Relaxed point defects in Bi24V2O41 (P222)

Each is one defect in a periodic cell, named by the atoms that it adds and removes. Nearby atoms may have rearranged, and its site needn't be the most stable one. Unless it was free, the lattice is the bulk crystal's, which may come from another functional.

Mn in place of one Bi atom (Bi23MnO41V2, charge -2, atomic moments summing to 3.8 μB), loosely relaxed in r2SCAN:
67
Lattice="0 -10.2655 0 -10.2714 0 0 0 0 -10.322" pbc="T T T"
O -2.708 -6.585 -10.314
O -2.627 -3.789 -10.261
O -7.747 -3.587 -10.301
O -6.097 -9.428 -10.25
Bi -6.91 -1.485 -10.005
Bi -4.05 -8.475 -9.854
O -5.554 -6.82 -9.696
O -1.076 -1.148 -9.528
O -9.535 -9.357 -9.107
O -5.156 -2.453 -8.935
Bi -3.278 -5.04 -8.607
Bi -0.221 -7.078 -8.484
Bi -6.93 -5.385 -8.542
Bi -9.887 -3.349 -8.454
O -8.224 -1.935 -8.153
O -1.981 -8.265 -8.095
O -1.346 -5.289 -7.819
O -8.895 -5.107 -7.667
O -3.617 -0.244 -7.705
O -6.336 -0.024 -7.454
O -3.039 -3.187 -7.259
O -6.988 -7.194 -7.173
Bi -1.644 -10.128 -7.115
Bi -5.097 -8.47 -7.009
Bi -4.8 -1.884 -6.946
Bi -8.329 -0.117 -6.857
O -9.992 -7.714 -6.521
O -0.076 -2.707 -6.484
O -4.016 -6.13 -6.215
O -6.093 -4.195 -6.189
Bi -1.853 -3.49 -5.474
Bi -8.259 -6.908 -5.415
O -2.234 -9.095 -5.267
V -5.074 -5.192 -5.217
O -2.534 -1.528 -5.124
O -7.903 -1.335 -5.108
O -7.692 -8.871 -4.932
Bi -1.622 -7.105 -4.947
Bi -8.538 -3.305 -4.814
O -6.055 -6.236 -4.254
O -4.114 -4.168 -4.214
O -10.176 -7.684 -3.742
O -0.039 -2.703 -3.715
Bi -4.91 -8.552 -3.471
Bi -1.799 -0.411 -3.406
O -2.975 -7.341 -3.256
Bi -5.349 -1.867 -3.303
Bi -8.424 -9.942 -3.156
O -7.249 -3.021 -3.047
O -6.418 -0.081 -2.769
O -3.76 -0.046 -2.774
O -8.946 -5.158 -2.507
O -1.4 -5.232 -2.475
O -2.174 -2.165 -2.086
O -8.084 -8.19 -1.884
Bi -3.445 -5.738 -1.829
Bi -0.434 -3.468 -1.765
O -5.061 -7.543 -1.656
Bi -9.95 -6.98 -1.744
Bi -7.056 -4.731 -1.626
O -5.161 -2.468 -1.303
O -0.776 -9.362 -1.174
O -9.053 -0.97 -0.882
Mn -6.811 -7.784 -0.431
Bi -3.352 -1.822 -0.18
O -7.982 -6.306 -0.006
V -10.248 -0.061 -0.013

Mn in place of one Bi atom (Bi23MnO41V2, charge -4, atomic moments summing to 2.3 μB), loosely relaxed in r2SCAN:
67
Lattice="0 -10.2655 0 -10.2714 0 0 0 0 -10.322" pbc="T T T"
O -2.692 -6.484 -10.276
O -5.118 -0.02 -10.265
V -0.134 -0.01 -10.268
O -2.69 -3.818 -10.16
Bi -3.538 -8.592 -10.133
Bi -6.911 -1.721 -10.077
O -9.446 -9.1 -9.493
O -1.13 -0.861 -9.11
O -5.191 -7.748 -8.999
O -5.214 -2.571 -8.876
Bi -7.097 -5.385 -8.738
Bi -0.433 -6.952 -8.59
Bi -10.131 -3.217 -8.591
Bi -3.439 -4.938 -8.473
O -2.153 -8.265 -8.227
O -8.316 -2.15 -8.245
O -9.056 -5.061 -8.015
O -1.496 -5.25 -7.737
O -6.59 -0.093 -7.677
O -3.801 -0.089 -7.528
O -7.344 -7.153 -7.394
O -3.156 -3.131 -7.167
Bi -5.649 -8.53 -7.034
Bi -1.798 -10.004 -6.941
Bi -4.964 -1.808 -6.889
O -0.037 -7.569 -6.604
O -0.222 -2.592 -6.6
Bi -8.336 -0.68 -6.432
O -6.156 -4.225 -6.245
O -4.125 -6.177 -6.135
Bi -8.569 -6.812 -5.538
Bi -1.867 -3.324 -5.398
O -2.489 -8.856 -5.165
O -7.722 -8.67 -5.194
V -5.147 -5.15 -5.189
O -2.577 -1.382 -5.05
Bi -8.463 -3.315 -5.037
Bi -1.837 -6.882 -4.909
O -6.518 -0.49 -4.817
O -6.118 -6.161 -4.169
O -4.129 -4.133 -4.237
O -0.007 -7.504 -3.924
O -10.216 -2.567 -3.838
Mn -7.373 -9.574 -3.6
Bi -4.777 -8.378 -3.495
O -7.13 -3.194 -3.277
Bi -1.739 -0.299 -3.27
Bi -5.432 -1.728 -3.221
O -2.934 -7.111 -3.009
O -3.744 -10.152 -2.684
O -8.833 -5.285 -2.576
O -1.266 -5.071 -2.395
O -8.045 -8.295 -2.343
O -6.779 -0.375 -2.186
O -2.042 -2.084 -2.022
Bi -9.798 -7.08 -1.919
Bi -6.882 -4.914 -1.869
Bi -0.163 -3.261 -1.847
Bi -3.216 -5.326 -1.683
O -5.143 -7.735 -1.44
O -5.179 -2.664 -1.201
O -1.129 -9.46 -1.112
O -9.441 -1.187 -0.717
Bi -6.827 -8.686 -0.414
O -7.652 -6.536 -0.154
O -7.671 -3.785 -0.185
Bi -3.548 -1.769 -0.092

Mn in place of one Bi atom (Bi23MnO41V2, charge -3, atomic moments summing to 2.9 μB), loosely relaxed in r2SCAN:
67
Lattice="0 -10.2655 0 -10.2714 0 0 0 0 -10.322" pbc="T T T"
O -2.755 -6.449 -10.272
O -5.12 -0.017 -10.258
O -2.67 -3.785 -10.177
V -0.164 -0.016 -10.23
Bi -3.559 -8.566 -10.112
Bi -6.884 -1.745 -10.096
O -9.49 -9.094 -9.454
O -1.189 -0.829 -9.076
O -5.242 -7.769 -8.979
O -5.166 -2.554 -8.894
Bi -7.084 -5.428 -8.736
Bi -0.433 -6.938 -8.576
Bi -10.071 -3.216 -8.602
Bi -3.415 -4.901 -8.499
O -2.184 -8.206 -8.201
O -8.24 -2.172 -8.2
O -9.041 -5.066 -8.023
O -1.473 -5.195 -7.757
O -6.609 -0.1 -7.666
O -3.809 -0.049 -7.518
O -7.364 -7.165 -7.37
O -3.116 -3.089 -7.188
Bi -5.662 -8.524 -7.009
Bi -1.812 -9.95 -6.938
Bi -4.912 -1.806 -6.91
O -0.063 -7.559 -6.593
O -0.179 -2.594 -6.628
Bi -8.337 -0.653 -6.489
O -6.156 -4.199 -6.22
O -4.176 -6.217 -6.148
Bi -8.596 -6.834 -5.511
Bi -1.832 -3.305 -5.428
O -7.775 -8.711 -5.204
V -5.152 -5.163 -5.192
O -2.532 -8.83 -5.148
Bi -8.413 -3.357 -5.083
O -2.542 -1.364 -5.072
Bi -1.861 -6.867 -4.878
O -6.549 -0.52 -4.827
O -4.1 -4.166 -4.266
O -6.123 -6.147 -4.152
O -0.034 -7.522 -3.914
O -10.166 -2.58 -3.903
Mn -7.371 -9.593 -3.605
Bi -4.771 -8.37 -3.458
O -7.144 -3.21 -3.278
Bi -1.751 -0.274 -3.275
Bi -5.444 -1.751 -3.244
O -2.929 -7.1 -2.972
O -3.749 -10.164 -2.683
O -8.831 -5.316 -2.588
O -8.049 -8.312 -2.35
O -1.239 -5.064 -2.372
O -6.772 -0.39 -2.199
O -2.009 -2.096 -2.084
Bi -9.801 -7.104 -1.912
Bi -6.892 -4.937 -1.872
Bi -0.118 -3.245 -1.917
Bi -3.204 -5.276 -1.693
O -5.165 -7.759 -1.418
O -5.174 -2.664 -1.213
O -1.139 -9.495 -1.109
O -9.455 -1.23 -0.609
Bi -6.851 -8.713 -0.403
O -7.664 -3.803 -0.173
O -7.661 -6.563 -0.148
Bi -3.533 -1.742 -0.13

Mn in place of one Bi atom (Bi23MnO41V2, charge -1, atomic moments summing to 4.7 μB), loosely relaxed in r2SCAN:
67
Lattice="0 -10.2655 0 -10.2714 0 0 0 0 -10.322" pbc="T T T"
O -2.681 -6.468 -10.319
V -0.012 -0.05 -10.255
O -5.115 -0.02 -10.299
Bi -3.507 -8.569 -10.157
O -2.664 -3.794 -10.236
Bi -6.879 -1.734 -10.037
O -9.258 -9.284 -9.32
O -1.011 -0.921 -9.132
O -5.148 -7.708 -9.022
O -5.187 -2.581 -8.908
Bi -6.998 -5.41 -8.702
Bi -0.382 -6.999 -8.571
Bi -3.342 -4.944 -8.54
Bi -10.008 -3.269 -8.438
O -2.153 -8.242 -8.21
O -8.198 -2.073 -8.136
O -8.947 -5.11 -7.922
O -1.397 -5.236 -7.785
O -6.54 -10.261 -7.638
O -3.812 -0.112 -7.567
O -7.271 -7.204 -7.393
O -3.103 -3.093 -7.169
Bi -5.473 -8.444 -7.057
Bi -8.518 -0.167 -6.958
Bi -1.86 -9.991 -6.927
Bi -4.932 -1.879 -6.935
O -10.246 -7.668 -6.608
O -0.087 -2.664 -6.452
O -4.157 -6.166 -6.15
O -6.122 -4.129 -6.22
Bi -8.485 -6.907 -5.558
O -7.715 -8.831 -5.326
Bi -1.879 -3.325 -5.348
O -2.56 -8.863 -5.173
V -5.16 -5.131 -5.194
O -2.499 -1.362 -4.988
O -7.986 -1.163 -5.048
Bi -1.844 -6.909 -4.909
Bi -8.479 -3.197 -4.807
O -6.191 -6.105 -4.213
O -4.15 -4.119 -4.217
O -0.035 -7.582 -3.905
O -10.226 -2.607 -3.694
Mn -8.06 -9.859 -3.596
Bi -4.749 -8.492 -3.396
Bi -5.308 -1.755 -3.217
Bi -1.635 -0.286 -3.239
O -3.009 -7.153 -3.061
O -7.161 -2.998 -3.053
O -6.328 -10.234 -2.659
O -3.602 -10.148 -2.613
O -8.874 -5.21 -2.585
O -1.386 -5.016 -2.527
O -8.233 -8.355 -2.235
O -2.014 -2.007 -1.98
Bi -9.889 -7.049 -1.907
Bi -6.93 -4.902 -1.83
Bi -3.297 -5.337 -1.729
Bi -0.274 -3.323 -1.733
O -5.14 -7.719 -1.442
O -5.06 -2.572 -1.29
O -0.979 -9.377 -1.021
O -9.352 -1.182 -0.82
Bi -6.853 -8.638 -0.428
O -7.627 -6.519 -0.132
O -7.606 -3.79 -0.079
Bi -3.458 -1.703 -0.086

Mn in place of one Bi atom (Bi23MnO41V2, charge +1, atomic moments summing to 2.9 μB), loosely relaxed in r2SCAN:
67
Lattice="0 -10.2655 0 -10.2714 0 0 0 0 -10.322" pbc="T T T"
O -7.036 -9.617 -10.291
Bi -3.339 -8.478 -10.191
O -2.627 -3.818 -10.217
V -0.145 -0.098 -10.194
Bi -7.048 -1.733 -10.099
O -1.214 -1.127 -9.287
O -5.25 -7.835 -9.226
O -9.676 -9.359 -9.019
O -5.214 -2.493 -8.968
Bi -6.967 -5.336 -8.596
Bi -0.274 -7.061 -8.479
Bi -10.074 -3.339 -8.461
Bi -3.293 -4.943 -8.439
O -2.168 -8.216 -8.251
O -8.269 -2.016 -8.255
O -8.914 -5.094 -7.868
O -1.337 -5.238 -7.764
O -3.812 -0.096 -7.67
O -6.483 -0.023 -7.533
O -7.23 -7.205 -7.318
Bi -5.413 -8.462 -7.192
O -3.066 -3.109 -7.204
Bi -1.85 -10.037 -6.997
Bi -4.934 -1.86 -6.993
Bi -8.48 -0.227 -6.94
O -10.191 -7.674 -6.493
O -0.068 -2.66 -6.487
O -3.997 -6.108 -6.177
O -6.061 -4.183 -6.241
Bi -8.369 -6.92 -5.457
Bi -1.84 -3.334 -5.379
O -2.429 -8.926 -5.179
V -5.074 -5.163 -5.214
O -7.803 -1.329 -5.183
O -7.686 -8.869 -5.074
O -2.498 -1.366 -5.055
Bi -8.448 -3.285 -4.857
Bi -1.665 -6.996 -4.835
O -6.091 -6.2 -4.279
O -4.132 -4.146 -4.172
O -10.15 -7.686 -3.728
O -10.186 -2.609 -3.748
Bi -4.793 -8.462 -3.399
Bi -5.252 -1.857 -3.352
Bi -8.278 -9.921 -3.265
Bi -1.731 -0.286 -3.282
O -7.156 -2.989 -3.091
O -2.943 -7.242 -3.044
O -6.288 -0.026 -2.82
O -3.687 -10.193 -2.603
O -8.78 -5.175 -2.59
O -1.229 -5.131 -2.462
O -7.88 -8.119 -2.024
O -2.036 -2.108 -2.039
Bi -9.744 -6.927 -1.792
Bi -3.208 -5.411 -1.806
Bi -6.837 -4.799 -1.812
Bi -0.199 -3.314 -1.784
O -5.107 -7.61 -1.466
O -5.055 -2.589 -1.394
O -1.085 -9.388 -0.942
O -9.341 -1.113 -0.78
Mn -6.647 -8.091 -0.47
Bi -3.361 -1.865 -0.194
O -7.437 -6.458 -0.103
O -7.692 -3.822 -0.076
O -2.592 -6.522 -0.039

Mn in place of one Bi atom (Bi23MnO41V2, charge +3, atomic moments summing to 1 μB), loosely relaxed in r2SCAN:
67
Lattice="0 -10.2655 0 -10.2714 0 0 0 0 -10.322" pbc="T T T"
O -6.851 -9.314 -10.248
O -2.632 -3.857 -10.225
V -0.125 -0.096 -10.238
Bi -7.019 -1.766 -10.063
Bi -3.323 -8.494 -9.977
O -1.15 -1.148 -9.31
O -9.543 -9.388 -9.106
O -5.232 -2.541 -8.973
O -4.875 -7.538 -8.832
Bi -0.176 -7.094 -8.47
Bi -3.253 -5.012 -8.453
Bi -6.869 -5.362 -8.369
Bi -10.04 -3.39 -8.425
O -2.018 -8.289 -8.236
O -8.241 -2.056 -8.236
O -1.298 -5.301 -7.763
O -8.846 -5.091 -7.748
O -3.772 -0.122 -7.683
O -6.451 -0.006 -7.677
O -7.162 -7.194 -7.223
O -3.069 -3.126 -7.198
Bi -8.452 -0.183 -7.059
Bi -5.365 -8.481 -7.029
Bi -4.925 -1.865 -7.015
Bi -1.823 -10.118 -6.935
O -10.171 -7.714 -6.481
O -0.079 -2.684 -6.46
O -6.084 -4.35 -6.398
O -3.997 -6.224 -6.065
Bi -8.412 -6.94 -5.39
Bi -1.88 -3.332 -5.369
O -2.515 -8.936 -5.195
V -5.103 -5.216 -5.218
O -7.843 -1.306 -5.216
O -7.695 -8.891 -5.112
O -2.513 -1.358 -5.032
Bi -1.757 -6.99 -4.94
Bi -8.521 -3.27 -4.886
O -6.109 -6.2 -4.233
O -4.208 -4.12 -4.235
O -10.241 -7.629 -3.766
O -10.164 -2.527 -3.715
Bi -8.291 -10.131 -3.462
Bi -4.751 -8.493 -3.484
Bi -5.186 -1.829 -3.333
Bi -1.732 -0.269 -3.241
O -3.004 -7.208 -3.062
O -7.154 -2.939 -3.136
O -6.314 -0.03 -2.872
O -3.712 -10.187 -2.608
O -8.816 -5.131 -2.586
O -1.231 -5.118 -2.428
O -8.002 -8.167 -2.073
O -2.045 -2.09 -2.021
Bi -10.014 -6.785 -1.873
Bi -6.858 -4.66 -1.873
Bi -3.212 -5.392 -1.77
Bi -0.162 -3.219 -1.742
O -5.356 -7.683 -1.491
O -5.075 -2.578 -1.369
O -1.108 -9.375 -0.93
O -9.35 -1.088 -0.897
Mn -6.885 -7.99 -0.791
Bi -3.342 -1.888 -0.153
O -7.477 -6.611 -0.077
O -2.574 -6.552 -0.057
O -7.702 -3.763 -0.113
